Relaxed structures: Ima2 Ca2Ga2O5(010) on C2/c Nb2O5(100)

1 cell of Ca2Ga2O5(010) on 3 of Nb2O5(100), with [001] along [001]; the film is strained by +3.7% and +0.2% in the plane and −1.0% along its normal. The learned potential PET-MAD placed the film on the substrate, for up to three pairs of terminations. DFT then relaxed up to 6 Å on each side of the interface, with the rest of the substrate held and the rest of the film rigid, and the same atoms of each slab alone.

The interface (28 Ca, 28 Ga, 36 Nb and 160 O atoms), relaxed in r2SCAN+rVV10:
252
Lattice="0 5.5447 0 -14.6041 0 0 0 0 51.2" pbc="T T F"
O -9.876 2.349 6.88
O -5.008 2.349 6.88
O -0.14 2.349 6.88
O -14.463 5.122 6.883
O -9.595 5.122 6.883
O -4.726 5.122 6.883
Nb -10.822 0.767 7.681
Nb -5.954 0.767 7.681
Nb -1.086 0.767 7.681
O -12.273 2.125 7.665
O -7.405 2.125 7.665
O -2.537 2.125 7.665
Nb -13.527 3.539 7.68
Nb -8.659 3.539 7.68
Nb -3.791 3.539 7.68
O -12.067 4.896 7.663
O -7.199 4.896 7.663
O -2.331 4.896 7.663
O -10.251 0.87 9.472
O -5.383 0.87 9.472
O -0.515 0.87 9.472
O -14.091 3.641 9.473
O -9.223 3.641 9.473
O -4.355 3.641 9.473
O -12.452 0.005 10.809
O -7.584 0.005 10.809
O -2.716 0.005 10.809
O -11.89 2.777 10.808
O -7.022 2.777 10.808
O -2.154 2.777 10.808
Nb -10.919 1.32 11.21
Nb -6.051 1.32 11.21
Nb -1.183 1.32 11.21
Nb -13.42 4.093 11.21
Nb -8.552 4.093 11.21
Nb -3.684 4.093 11.21
O -14.252 2.2 12.015
O -9.384 2.2 12.015
O -4.516 2.2 12.015
O -10.088 4.972 12.015
O -5.22 4.972 12.015
O -0.352 4.972 12.015
O -11.818 1.142 13.107
O -6.95 1.142 13.107
O -2.082 1.142 13.107
O -12.522 3.915 13.107
O -7.654 3.915 13.107
O -2.786 3.915 13.107
Nb -13.345 2.033 13.922
Nb -8.477 2.033 13.922
Nb -3.609 2.033 13.922
Nb -10.995 4.805 13.922
Nb -6.127 4.805 13.922
Nb -1.259 4.805 13.922
O -14.328 0.571 14.305
O -9.46 0.571 14.305
O -4.592 0.571 14.305
O -10.012 3.344 14.305
O -5.144 3.344 14.305
O -0.276 3.344 14.305
O -12.656 2.5 15.644
O -7.788 2.5 15.644
O -2.92 2.5 15.644
O -11.684 5.272 15.644
O -6.816 5.272 15.644
O -1.948 5.272 15.644
O -10.012 1.657 16.984
O -5.144 1.657 16.984
O -0.276 1.657 16.984
O -14.328 4.429 16.984
O -9.46 4.429 16.984
O -4.592 4.429 16.984
Nb -10.995 0.195 17.366
Nb -6.127 0.195 17.366
Nb -1.259 0.195 17.366
Nb -13.345 2.967 17.366
Nb -8.477 2.967 17.366
Nb -3.609 2.967 17.366
O -12.522 1.086 18.181
O -7.654 1.086 18.181
O -2.786 1.086 18.181
O -11.818 3.858 18.181
O -6.95 3.858 18.181
O -2.082 3.858 18.181
O -14.249 2.77 19.245
O -10.086 0.043 19.287
O -0.38 0.011 19.27
O -5.193 0.059 19.302
O -9.369 2.829 19.297
O -4.508 2.787 19.297
Nb -13.443 0.92 20.041
Nb -6.059 3.689 20.043
Nb -8.576 0.943 20.13
Nb -10.921 3.715 20.12
Nb -1.159 3.681 20.073
Nb -3.658 0.922 20.15
O -11.875 2.227 20.448
O -12.492 4.983 20.399
O -6.988 2.215 20.472
O -2.161 2.206 20.479
O -7.587 5.009 20.528
O -2.684 4.994 20.492
O -0.382 3.931 21.723
O -5.308 4.122 21.745
O -14.043 1.266 21.804
O -9.18 1.479 21.829
O -10.52 4.351 21.895
O -4.09 1.265 22.067
O -12.032 2.644 23.061
O -6.789 0.963 23.2
Nb -5.741 4.955 23.376
O -1.505 0.16 23.477
Nb -13.147 1.244 23.498
O -13.27 4.766 23.554
Nb -8.627 1.324 23.726
Nb -11.055 4.149 23.744
Nb -0.565 4.164 23.663
Nb -3.185 1.316 23.756
O -1.924 2.825 23.816
O -9.274 5.233 24.042
O -9.77 2.809 24.229
O -6.753 3.829 24.297
O -4.093 5.148 24.254
O -11.524 0.559 24.459
O -14.196 2.091 24.704
O -4.217 2.294 24.857
O -8.007 1.577 25.582
O -0.462 4.418 25.612
O -11.534 3.872 25.822
O -2.465 0.726 26.111
Ca -6.041 2.864 26.182
Ga -11.643 0.134 26.31
O -5.745 0.482 26.303
Ca -2.277 3.097 26.264
Ca -9.57 2.893 26.691
Ca -13.504 3.051 26.748
Ga -7.51 0.343 26.838
Ga -0.635 0.367 26.775
Ga -4.071 0.188 26.901
O -13.276 0.625 27.003
O -10.25 0.762 27.221
O -4.11 3.896 27.333
O -7.708 4.23 27.588
O -0.816 2.025 27.825
O -0.862 4.785 28.244
O -7.612 1.523 28.289
O -4.158 1.097 28.586
Ga -4.184 2.966 28.955
O -13.054 3.44 28.974
O -9.861 3.361 29.012
Ca -13.56 0.29 29.316
Ca -9.459 0.328 29.265
Ga -7.847 3.125 29.36
Ga -0.61 3.253 29.367
Ca -6.155 0.259 29.581
Ca -2.136 0.568 29.571
O -5.783 3.4 29.734
Ga -11.478 2.946 29.764
O -2.607 3.228 29.829
O -11.51 1.078 30.112
O -0.321 1.783 30.665
O -7.992 4.629 30.689
O -8.04 1.885 30.849
O -0.322 4.535 30.865
O -11.488 3.826 31.458
Ga -11.482 0.17 31.761
O -5.775 0.596 31.757
O -2.585 0.614 31.762
Ca -6.27 3.122 32.014
Ca -2.094 3.141 32.013
Ga -7.833 0.434 32.145
Ga -0.532 0.435 32.147
Ca -13.573 3.122 32.277
Ca -9.396 3.138 32.278
Ga -4.18 0.17 32.532
O -13.077 0.598 32.534
O -9.888 0.617 32.528
O -4.186 3.827 32.834
O -7.632 1.82 33.544
O -0.741 1.814 33.547
O -7.634 4.592 33.503
O -0.741 4.585 33.499
O -4.186 1.054 34.215
Ga -4.18 2.942 34.517
O -13.078 3.369 34.513
O -9.887 3.387 34.518
Ca -13.573 0.35 34.771
Ca -9.396 0.368 34.77
Ga -7.834 3.207 34.903
Ga -0.53 3.206 34.902
Ca -6.271 0.35 35.034
Ca -2.094 0.365 35.034
Ga -11.482 2.942 35.288
O -5.775 3.37 35.29
O -2.585 3.389 35.285
O -11.488 1.055 35.59
O -8.043 1.813 36.256
O -0.332 1.819 36.259
O -8.043 4.586 36.303
O -0.33 4.592 36.3
O -11.488 3.826 36.971
Ga -11.482 0.17 37.273
O -5.775 0.596 37.269
O -2.585 0.614 37.275
Ca -6.27 3.122 37.527
Ca -2.094 3.141 37.526
Ga -7.833 0.434 37.658
Ga -0.532 0.435 37.659
Ca -13.573 3.122 37.79
Ca -9.396 3.138 37.791
Ga -4.18 0.17 38.044
O -13.077 0.598 38.046
O -9.888 0.617 38.041
O -4.186 3.827 38.347
O -7.634 4.592 39.015
O -0.741 4.585 39.012
O -7.632 1.82 39.056
O -0.741 1.814 39.06
O -4.214 1.084 39.717
O -9.99 3.144 39.972
Ga -4.179 2.962 40.051
O -13.143 3.507 40.124
Ca -13.576 0.339 40.249
Ca -9.421 0.619 40.261
Ga -0.603 3.171 40.366
Ga -7.847 3.259 40.417
Ca -6.376 0.399 40.623
Ca -2.191 0.345 40.747
Ga -11.553 2.925 40.846
O -2.537 3.412 40.796
O -5.706 3.497 40.892
O -11.553 1.031 41.226
O -8.243 4.711 41.582
O -0.193 1.85 41.654
O -7.964 1.913 41.716
O -0.628 4.731 42.316
O -3.329 1.008 42.624
O -11.431 3.729 42.55
Ga -11.358 0.062 42.853
Ca -6.137 2.844 43.123
Ca -2.308 2.971 43.14
O -6.204 0.54 43.183
Ga -0.113 0.739 43.22
Ca -9.405 2.79 43.199
Ga -8.003 5.367 43.298
Ca -13.636 3.444 43.371
Ga -4.492 5.488 43.411
O -9.751 0.565 43.594
O -12.978 0.188 43.687
O -4.224 3.83 43.887
O -7.807 3.831 44.236
O -0.571 2.087 44.306

The strained slab of Ima2 Ca2Ga2O5(010) alone (28 Ca, 28 Ga and 70 O atoms), relaxed in r2SCAN+rVV10:
126
Lattice="0 5.5447 0 -14.6041 0 0 0 0 32" pbc="T T F"
O -7.988 1.911 6.602
O -0.542 3.808 6.705
O -11.557 3.765 7.035
O -5.623 0.616 7.306
O -2.43 0.568 7.369
Ca -6.304 3.101 7.493
Ga -11.799 5.422 7.52
Ga -0.693 5.355 7.628
O -13.501 0.513 7.725
Ga -7.475 0.591 7.694
Ca -13.469 2.811 7.786
Ca -2.128 2.801 7.778
Ca -9.632 2.895 7.769
Ga -4.066 0.105 8.081
O -10.617 0.914 8.308
O -4.192 3.775 8.361
O -7.835 4.525 8.491
O -0.647 1.896 9.216
O -7.606 1.69 9.303
O -0.899 4.7 9.35
O -4.203 1.038 9.742
O -13.008 3.488 10.025
Ga -4.25 2.93 10.075
O -9.842 3.382 10.105
Ca -9.496 0.304 10.199
Ca -13.664 0.388 10.313
Ga -7.91 3.117 10.531
Ga -0.503 3.25 10.512
Ca -6.245 0.307 10.664
Ca -2.104 0.585 10.658
O -5.864 3.442 10.776
Ga -11.476 2.953 10.863
O -2.682 3.203 10.924
O -11.515 1.078 11.195
O -8.036 4.64 11.768
O -0.305 1.824 11.877
O -8.034 1.855 11.943
O -0.313 4.568 11.938
O -11.493 3.825 12.561
Ga -11.486 0.169 12.864
O -5.78 0.596 12.86
O -2.589 0.613 12.865
Ca -6.275 3.121 13.118
Ca -2.099 3.14 13.116
Ga -7.837 0.433 13.248
Ga -0.537 0.434 13.25
Ca -13.577 3.121 13.38
Ca -9.401 3.137 13.381
Ga -4.184 0.169 13.635
O -13.081 0.597 13.637
O -9.892 0.616 13.631
O -4.19 3.826 13.937
O -7.636 1.819 14.647
O -0.745 1.813 14.65
O -7.638 4.591 14.606
O -0.746 4.585 14.602
O -4.19 1.053 15.318
Ga -4.184 2.941 15.62
O -13.082 3.368 15.616
O -9.891 3.386 15.621
Ca -13.577 0.349 15.874
Ca -9.401 0.368 15.873
Ga -7.839 3.206 16.006
Ga -0.535 3.205 16.005
Ca -6.275 0.349 16.137
Ca -2.099 0.364 16.137
Ga -11.486 2.942 16.391
O -5.779 3.37 16.393
O -2.59 3.388 16.388
O -11.493 1.054 16.693
O -8.047 1.812 17.359
O -0.336 1.818 17.362
O -8.047 4.585 17.406
O -0.334 4.591 17.403
O -11.493 3.825 18.074
Ga -11.486 0.169 18.376
O -5.78 0.596 18.372
O -2.589 0.613 18.378
Ca -6.275 3.121 18.63
Ca -2.099 3.14 18.629
Ga -7.837 0.433 18.761
Ga -0.537 0.434 18.762
Ca -13.577 3.121 18.893
Ca -9.401 3.137 18.894
Ga -4.184 0.169 19.147
O -13.081 0.597 19.149
O -9.892 0.616 19.144
O -4.19 3.826 19.45
O -7.638 4.591 20.118
O -0.746 4.585 20.115
O -7.636 1.819 20.159
O -0.745 1.813 20.163
O -4.219 1.083 20.82
O -9.994 3.143 21.075
Ga -4.183 2.962 21.154
O -13.147 3.506 21.227
Ca -13.58 0.338 21.352
Ca -9.425 0.618 21.364
Ga -0.607 3.171 21.469
Ga -7.851 3.259 21.52
Ca -6.381 0.398 21.726
Ca -2.195 0.344 21.85
Ga -11.557 2.924 21.949
O -2.541 3.411 21.899
O -5.71 3.496 21.995
O -11.557 1.03 22.329
O -8.247 4.71 22.686
O -0.197 1.849 22.757
O -7.969 1.912 22.819
O -0.632 4.731 23.419
O -3.333 1.007 23.727
O -11.435 3.728 23.654
Ga -11.363 0.061 23.956
Ca -6.142 2.843 24.226
Ca -2.312 2.97 24.243
O -6.208 0.539 24.286
Ga -0.117 0.738 24.323
Ca -9.409 2.789 24.302
Ga -8.007 5.366 24.401
Ca -13.64 3.443 24.474
Ga -4.496 5.487 24.514
O -9.755 0.565 24.697
O -12.982 0.187 24.79
O -4.228 3.829 24.99
O -7.812 3.83 25.339
O -0.575 2.086 25.409

The interface (28 Ca, 28 Ga, 36 Nb and 160 O atoms), relaxed in r2SCAN+rVV10:
252
Lattice="0 5.5447 0 -14.6041 0 0 0 0 50.4" pbc="T T F"
O -9.876 2.349 6.562
O -5.008 2.349 6.562
O -0.14 2.349 6.562
O -14.463 5.122 6.566
O -9.595 5.122 6.566
O -4.726 5.122 6.566
O -12.273 2.125 7.348
O -7.405 2.125 7.348
O -2.537 2.125 7.348
O -12.067 4.896 7.345
O -7.199 4.896 7.345
O -2.331 4.896 7.345
Nb -10.822 0.767 7.364
Nb -5.954 0.767 7.364
Nb -1.086 0.767 7.364
Nb -13.527 3.539 7.363
Nb -8.659 3.539 7.363
Nb -3.791 3.539 7.363
O -10.251 0.87 9.154
O -5.383 0.87 9.154
O -0.515 0.87 9.154
O -14.091 3.641 9.155
O -9.223 3.641 9.155
O -4.355 3.641 9.155
O -12.452 0.005 10.491
O -7.584 0.005 10.491
O -2.716 0.005 10.491
O -11.89 2.777 10.491
O -7.022 2.777 10.491
O -2.154 2.777 10.491
Nb -10.919 1.32 10.892
Nb -6.051 1.32 10.892
Nb -1.183 1.32 10.892
Nb -13.42 4.093 10.892
Nb -8.552 4.093 10.892
Nb -3.684 4.093 10.892
O -14.252 2.2 11.698
O -9.384 2.2 11.698
O -4.516 2.2 11.698
O -10.088 4.972 11.698
O -5.22 4.972 11.698
O -0.352 4.972 11.698
O -11.818 1.142 12.79
O -6.95 1.142 12.79
O -2.082 1.142 12.79
O -12.522 3.915 12.79
O -7.654 3.915 12.79
O -2.786 3.915 12.79
Nb -13.345 2.033 13.605
Nb -8.477 2.033 13.605
Nb -3.609 2.033 13.605
Nb -10.995 4.805 13.605
Nb -6.127 4.805 13.605
Nb -1.259 4.805 13.605
O -14.328 0.571 13.987
O -9.46 0.571 13.987
O -4.592 0.571 13.987
O -10.012 3.344 13.987
O -5.144 3.344 13.987
O -0.276 3.344 13.987
O -12.656 2.5 15.327
O -7.788 2.5 15.327
O -2.92 2.5 15.327
O -11.684 5.272 15.327
O -6.816 5.272 15.327
O -1.948 5.272 15.327
O -10.012 1.657 16.666
O -5.144 1.657 16.666
O -0.276 1.657 16.666
O -14.328 4.429 16.666
O -9.46 4.429 16.666
O -4.592 4.429 16.666
Nb -10.995 0.195 17.048
Nb -6.127 0.195 17.048
Nb -1.259 0.195 17.048
Nb -13.345 2.967 17.048
Nb -8.477 2.967 17.048
Nb -3.609 2.967 17.048
O -12.522 1.086 17.864
O -7.654 1.086 17.864
O -2.786 1.086 17.864
O -11.818 3.858 17.864
O -6.95 3.858 17.864
O -2.082 3.858 17.864
O -10.088 0.024 18.987
O -5.212 0.017 18.953
O -0.358 0.047 18.974
O -14.252 2.8 18.969
O -9.364 2.786 18.953
O -4.506 2.825 18.968
Nb -3.651 0.918 19.678
Nb -10.913 3.673 19.735
Nb -13.413 0.928 19.791
Nb -8.552 0.945 19.783
Nb -6.03 3.716 19.826
Nb -1.144 3.71 19.847
O -11.874 2.174 20.098
O -6.969 2.222 20.11
O -2.15 2.224 20.193
O -12.475 4.989 20.159
O -7.567 5.019 20.187
O -2.725 4.997 20.171
O -4.474 1.329 21.391
O -9.026 1.506 21.529
O -10.374 3.932 21.479
O -0.487 4.142 21.53
O -13.952 1.453 21.604
O -5.511 4.049 21.655
O -1.91 0.465 22.936
O -2.513 3.043 22.942
O -11.712 0.451 23
Nb -3.569 1.322 22.996
O -8.945 4.999 23.13
Nb -8.351 1.168 23.324
Nb -10.841 4.433 23.283
Nb -13.415 1.492 23.383
Nb -1.208 4.243 23.431
O -7.365 2.954 23.533
Nb -5.812 3.977 23.56
O -12.015 3.012 23.739
O -4.302 5.349 23.808
O -6.685 0.38 23.866
O -4.691 2.518 24.149
O -14.141 5.508 24.052
O -0.028 2.804 24.171
O -9.377 1.603 24.844
O -10.207 4.489 25.125
O -2.086 4.463 25.194
O -6.062 4.175 25.631
Ga -5.885 0.482 25.693
O -12.059 0.966 25.84
Ga -10.227 0.528 26.217
Ca -11.533 3.147 26.215
Ca -8.127 3.209 26.238
Ga -2.324 0.399 26.432
O -4.188 0.794 26.395
O -0.542 0.962 26.437
Ca -4.116 3.246 26.395
Ca -0.791 3.202 26.546
Ga -13.482 0.356 26.778
O -7.068 1.28 26.763
O -13.39 4.073 27.119
O -9.96 2.035 27.535
O -2.457 2.077 27.707
O -9.961 4.888 27.662
O -2.236 4.802 27.871
O -13.291 1.258 28.445
O -7.753 3.637 28.589
O -4.606 3.661 28.635
Ca -8.134 0.615 28.689
Ga -13.35 3.125 28.793
Ca -4.078 0.567 28.873
Ga -9.708 3.436 29.01
Ga -2.612 3.415 29.105
Ca -11.244 0.562 29.242
Ca -0.909 0.752 29.182
Ga -6.186 3.169 29.412
O -0.42 3.352 29.429
O -11.751 3.622 29.445
O -6.128 1.295 29.748
O -9.555 2.01 30.335
O -2.729 1.997 30.398
O -9.547 4.791 30.456
O -2.706 4.767 30.496
O -6.136 4.032 31.111
Ga -6.129 0.375 31.413
O -11.837 0.82 31.415
O -0.423 0.802 31.409
Ca -11.346 3.347 31.666
Ca -0.918 3.328 31.667
Ga -9.784 0.641 31.799
Ga -2.48 0.64 31.798
Ca -8.22 3.328 31.93
Ca -4.044 3.344 31.931
Ga -13.431 0.376 32.184
O -7.725 0.804 32.186
O -4.535 0.823 32.181
O -13.438 4.033 32.487
O -9.993 2.019 33.2
O -2.279 2.026 33.196
O -9.993 4.791 33.152
O -2.281 4.798 33.155
O -13.438 1.26 33.867
Ga -13.431 3.148 34.17
O -7.725 3.575 34.166
O -4.535 3.592 34.171
Ca -8.22 0.556 34.423
Ca -4.044 0.574 34.422
Ga -9.782 3.412 34.554
Ga -2.482 3.413 34.556
Ca -11.346 0.571 34.687
Ca -0.919 0.555 34.686
Ga -6.129 3.148 34.94
O -11.837 3.595 34.937
O -0.422 3.576 34.942
O -6.136 1.26 35.243
O -9.584 2.025 35.912
O -2.691 2.019 35.908
O -9.581 4.798 35.953
O -2.691 4.792 35.956
O -6.136 4.032 36.623
Ga -6.129 0.375 36.926
O -11.837 0.82 36.927
O -0.423 0.802 36.922
Ca -11.346 3.347 37.178
Ca -0.918 3.328 37.18
Ga -9.784 0.641 37.312
Ga -2.48 0.64 37.311
Ca -8.22 3.328 37.442
Ca -4.044 3.344 37.443
Ga -13.431 0.376 37.697
O -7.725 0.804 37.699
O -4.535 0.823 37.693
O -13.438 4.033 37.999
O -9.993 2.019 38.712
O -2.279 2.026 38.709
O -9.993 4.791 38.664
O -2.281 4.798 38.668
O -13.438 1.273 39.395
Ga -13.437 3.168 39.704
O -7.733 3.372 39.674
O -4.535 3.374 39.678
Ca -8.193 0.728 39.904
Ca -4.075 0.734 39.901
Ga -9.802 3.425 40.06
Ga -2.467 3.429 40.061
Ca -11.321 0.586 40.266
Ca -0.947 0.587 40.269
Ga -6.135 3.148 40.492
O -11.832 3.616 40.478
O -0.436 3.619 40.479
O -6.135 1.262 40.828
O -9.411 4.854 41.236
O -2.861 4.857 41.237
O -9.645 2.015 41.568
O -2.621 2.015 41.573
O -6.136 4.087 42.178
Ga -6.136 0.435 42.528
O -11.851 0.913 42.568
O -0.398 0.918 42.563
Ga -9.557 0.369 42.773
Ga -2.717 0.372 42.773
Ca -11.46 3.23 42.777
Ca -0.804 3.232 42.782
Ca -8.213 3.264 42.903
Ca -4.056 3.266 42.901
Ga -13.43 0.171 43.014
O -7.749 0.964 43.236
O -4.523 0.965 43.234
O -13.433 3.994 43.407
O -9.839 4.461 43.837
O -2.428 4.465 43.836

The strained slab of Ima2 Ca2Ga2O5(010) alone (28 Ca, 28 Ga and 70 O atoms), relaxed in r2SCAN+rVV10:
126
Lattice="0 5.5447 0 -14.6041 0 0 0 0 32" pbc="T T F"
O -9.832 3.923 6.697
O -2.588 4.404 6.776
O -6.273 3.94 7.036
O -11.693 0.704 7.322
O -0.298 0.856 7.335
Ga -6.508 0.067 7.471
Ga -9.969 5.487 7.591
O -8.209 0.7 7.671
Ca -4.31 3.147 7.724
Ca -0.945 3.128 7.675
Ga -2.049 0.25 7.77
Ca -11.407 2.923 7.787
Ca -8.156 2.983 7.823
Ga -13.326 0.271 8.066
O -5.321 1.123 8.226
O -13.463 3.96 8.406
O -2.541 1.822 8.668
O -9.94 2.061 9.268
O -10.093 4.86 9.333
O -1.982 4.779 9.366
O -13.354 1.225 9.709
Ca -4.136 0.627 10.15
Ga -13.442 3.108 10.121
O -7.657 3.667 10.053
O -4.489 3.652 10.07
Ca -8.308 0.582 10.322
Ga -9.755 3.427 10.54
Ga -2.552 3.496 10.595
Ca -11.337 0.639 10.688
Ca -0.881 0.772 10.693
Ga -6.107 3.181 10.881
O -0.491 3.155 10.876
O -11.926 3.562 10.968
O -6.141 1.299 11.217
O -2.76 1.964 11.731
O -9.557 2.031 11.916
O -2.651 4.75 12.018
O -9.554 4.782 11.952
O -6.131 4.032 12.593
Ga -6.125 0.375 12.896
O -11.832 0.82 12.897
O -0.418 0.802 12.892
Ca -11.341 3.347 13.148
Ca -0.913 3.328 13.149
Ga -9.779 0.641 13.282
Ga -2.475 0.64 13.28
Ca -8.216 3.328 13.412
Ca -4.039 3.344 13.413
Ga -13.427 0.376 13.666
O -7.72 0.804 13.669
O -4.53 0.823 13.663
O -13.433 4.033 13.969
O -9.988 4.791 14.634
O -2.277 4.798 14.638
O -9.988 2.019 14.682
O -2.275 2.026 14.679
O -13.433 1.26 15.35
O -7.72 3.575 15.648
Ga -13.427 3.148 15.652
O -4.53 3.592 15.653
Ca -8.215 0.556 15.906
Ca -4.039 0.574 15.905
Ga -9.778 3.412 16.037
Ga -2.477 3.413 16.038
Ca -11.341 0.571 16.169
Ca -0.914 0.555 16.169
Ga -6.125 3.148 16.423
O -11.832 3.595 16.42
O -0.418 3.576 16.425
O -6.131 1.26 16.725
O -9.579 2.025 17.394
O -2.686 2.019 17.391
O -9.576 4.798 17.435
O -2.686 4.792 17.438
O -6.131 4.032 18.106
Ga -6.125 0.375 18.408
O -11.832 0.82 18.41
O -0.418 0.802 18.404
Ca -11.341 3.347 18.661
Ca -0.913 3.328 18.662
Ga -9.779 0.641 18.794
Ga -2.475 0.64 18.793
Ca -8.216 3.328 18.925
Ca -4.039 3.344 18.925
Ga -13.427 0.376 19.179
O -7.72 0.804 19.181
O -4.53 0.823 19.176
O -13.433 4.033 19.482
O -9.988 4.791 20.147
O -9.988 2.019 20.195
O -2.275 2.026 20.191
O -2.277 4.798 20.15
O -13.434 1.273 20.877
Ga -13.432 3.168 21.186
O -7.728 3.372 21.157
O -4.53 3.374 21.161
Ca -8.188 0.728 21.386
Ca -4.07 0.734 21.383
Ga -9.797 3.425 21.543
Ga -2.462 3.429 21.544
Ca -11.316 0.586 21.749
Ca -0.942 0.587 21.752
Ga -6.13 3.148 21.975
O -11.828 3.616 21.96
O -0.432 3.619 21.962
O -6.13 1.262 22.31
O -9.406 4.854 22.718
O -2.857 4.857 22.719
O -9.64 2.015 23.051
O -2.617 2.015 23.055
O -6.131 4.087 23.661
Ga -6.132 0.435 24.01
O -0.393 0.918 24.045
O -11.846 0.913 24.051
Ga -9.552 0.369 24.255
Ga -2.712 0.372 24.255
Ca -11.455 3.23 24.259
Ca -0.799 3.232 24.265
Ca -8.208 3.264 24.385
Ca -4.051 3.266 24.383
Ga -13.425 0.171 24.496
O -7.744 0.964 24.719
O -4.518 0.965 24.716
O -13.428 3.994 24.89
O -9.834 4.461 25.32
O -2.423 4.465 25.318
